Relaxed structures: Fm-3m Pt(111) on Pm-3m NdZn(110)

11 cells of Pt(111) on 4 of NdZn(110), with [2-31] along [001]; the film is strained by +4.4% and −2.1% in the plane and −1.5% along its normal. The learned potential PET-MAD placed the film on the substrate, for up to three pairs of terminations. DFT then relaxed up to 6 Å on each side of the interface, with the rest of the substrate held and the rest of the film rigid, and the same atoms of each slab alone.

The interface (Nd20Pt66Zn20), relaxed in r2SCAN+rVV10:
106
Lattice="7.3038 0 0 0 10.3292 0 0 0 38.4" pbc="T T F"
Nd 0 5.149 6.995
Nd 3.652 5.149 6.995
Nd 0 10.313 6.995
Nd 3.652 10.313 6.995
Zn 1.83 2.565 7.278
Zn 5.482 2.565 7.278
Zn 1.83 7.73 7.278
Zn 5.482 7.73 7.278
Zn 1.833 0.005 9.54
Zn 5.485 0.005 9.54
Zn 1.833 5.169 9.54
Zn 5.485 5.169 9.54
Nd 3.651 2.583 9.838
Nd 7.303 2.583 9.838
Nd 3.651 7.747 9.838
Nd 7.303 7.747 9.838
Nd 0 0 12.419
Nd 3.652 0 12.419
Zn 1.826 2.582 12.419
Zn 5.478 2.582 12.419
Nd 0 5.165 12.419
Nd 3.652 5.165 12.419
Zn 1.826 7.747 12.419
Zn 5.478 7.747 12.419
Zn 1.833 5.142 14.946
Nd 3.665 2.58 14.96
Zn 5.544 5.148 14.978
Nd 7.282 7.73 14.987
Zn 1.789 10.315 14.952
Zn 5.518 10.309 14.958
Nd 0.007 2.562 15.135
Nd 3.657 7.731 15.061
Nd 3.629 0.379 17.588
Nd 3.811 4.833 17.698
Nd 0.244 5.476 17.747
Zn 5.084 7.615 17.803
Nd 7.292 9.818 17.751
Zn 5.878 2.476 17.906
Zn 1.453 2.638 17.915
Zn 2.447 7.796 17.906
Pt 5.243 0.795 19.916
Pt 1.941 4.524 19.932
Pt 3.712 6.661 19.939
Pt 2.547 1.747 20.007
Pt 7.243 2.735 20.023
Pt 4.627 3.462 19.999
Pt 1.055 7.433 19.97
Pt 5.803 8.448 20.035
Pt 3.079 9.345 19.969
Pt 6.189 5.633 20.053
Pt 0.525 10.301 20.305
Pt 3.456 4.938 22.236
Pt 0.774 5.836 22.241
Pt 4.111 2.099 22.331
Pt 1.465 3.063 22.32
Pt 6.091 4.005 22.302
Pt 5.387 6.848 22.341
Pt 2.745 7.73 22.323
Pt 4.769 9.632 22.299
Pt 2.162 0.225 22.391
Pt 6.745 1.223 22.387
Pt 0.124 8.638 22.376
Pt 3.043 3.36 24.534
Pt 0.377 4.292 24.533
Pt 5.016 5.223 24.533
Pt 2.372 6.143 24.524
Pt 7.027 7.071 24.537
Pt 3.727 0.522 24.563
Pt 1.067 1.475 24.572
Pt 5.699 2.426 24.557
Pt 4.362 8.044 24.552
Pt 1.713 8.964 24.572
Pt 6.364 9.919 24.552
Pt 5.293 0.834 26.749
Pt 2.637 1.773 26.749
Pt 7.285 2.712 26.749
Pt 4.629 3.651 26.749
Pt 1.973 4.59 26.749
Pt 6.621 5.529 26.749
Pt 3.965 6.468 26.749
Pt 1.309 7.407 26.749
Pt 5.957 8.346 26.749
Pt 3.301 9.285 26.749
Pt 0.645 10.224 26.749
Pt 2.24 0.204 28.96
Pt 6.888 1.143 28.96
Pt 4.232 2.082 28.96
Pt 1.576 3.021 28.96
Pt 6.224 3.96 28.96
Pt 3.568 4.899 28.96
Pt 0.912 5.838 28.96
Pt 5.56 6.777 28.96
Pt 2.904 7.716 28.96
Pt 0.248 8.655 28.96
Pt 4.896 9.594 28.96
Pt 3.84 0.516 31.208
Pt 1.185 1.455 31.208
Pt 5.832 2.394 31.208
Pt 3.176 3.333 31.208
Pt 0.52 4.272 31.208
Pt 5.168 5.211 31.208
Pt 2.512 6.15 31.208
Pt 7.16 7.089 31.208
Pt 4.504 8.028 31.208
Pt 1.848 8.967 31.208
Pt 6.496 9.906 31.208

The strained slab of Fm-3m Pt(111) alone (Pt66), relaxed in r2SCAN+rVV10:
66
Lattice="7.3038 0 0 0 10.3292 0 0 0 25.6" pbc="T T F"
Pt 5.188 0.853 7.285
Pt 2.533 1.79 7.284
Pt 7.181 2.73 7.285
Pt 4.525 3.669 7.284
Pt 1.87 4.606 7.284
Pt 6.519 5.545 7.284
Pt 3.863 6.483 7.284
Pt 1.207 7.423 7.285
Pt 5.854 8.362 7.285
Pt 3.197 9.303 7.285
Pt 0.54 10.242 7.285
Pt 2.151 0.22 9.52
Pt 6.798 1.159 9.52
Pt 4.141 2.099 9.52
Pt 1.486 3.037 9.52
Pt 6.133 3.976 9.52
Pt 3.478 4.915 9.521
Pt 0.822 5.854 9.52
Pt 5.47 6.793 9.52
Pt 2.815 7.732 9.52
Pt 0.159 8.671 9.52
Pt 4.807 9.61 9.519
Pt 3.743 0.522 11.712
Pt 1.087 1.461 11.712
Pt 5.735 2.4 11.712
Pt 3.079 3.339 11.713
Pt 0.423 4.278 11.713
Pt 5.071 5.217 11.712
Pt 2.415 6.157 11.712
Pt 7.063 7.096 11.712
Pt 4.407 8.034 11.712
Pt 1.751 8.973 11.712
Pt 6.399 9.912 11.712
Pt 5.336 0.821 13.908
Pt 2.68 1.76 13.908
Pt 0.024 2.699 13.908
Pt 4.672 3.638 13.908
Pt 2.016 4.577 13.908
Pt 6.664 5.516 13.908
Pt 4.008 6.455 13.908
Pt 1.352 7.394 13.908
Pt 6 8.333 13.908
Pt 3.344 9.272 13.908
Pt 0.688 10.211 13.908
Pt 2.282 0.191 16.119
Pt 6.93 1.13 16.119
Pt 4.274 2.069 16.119
Pt 1.618 3.008 16.119
Pt 6.266 3.947 16.119
Pt 3.61 4.886 16.119
Pt 0.954 5.825 16.119
Pt 5.602 6.764 16.119
Pt 2.946 7.703 16.119
Pt 0.29 8.642 16.119
Pt 4.938 9.581 16.119
Pt 3.883 0.502 18.366
Pt 1.227 1.441 18.366
Pt 5.875 2.38 18.366
Pt 3.219 3.319 18.366
Pt 0.563 4.258 18.366
Pt 5.211 5.197 18.366
Pt 2.555 6.136 18.366
Pt 7.203 7.075 18.366
Pt 4.547 8.014 18.366
Pt 1.891 8.953 18.366
Pt 6.539 9.892 18.366
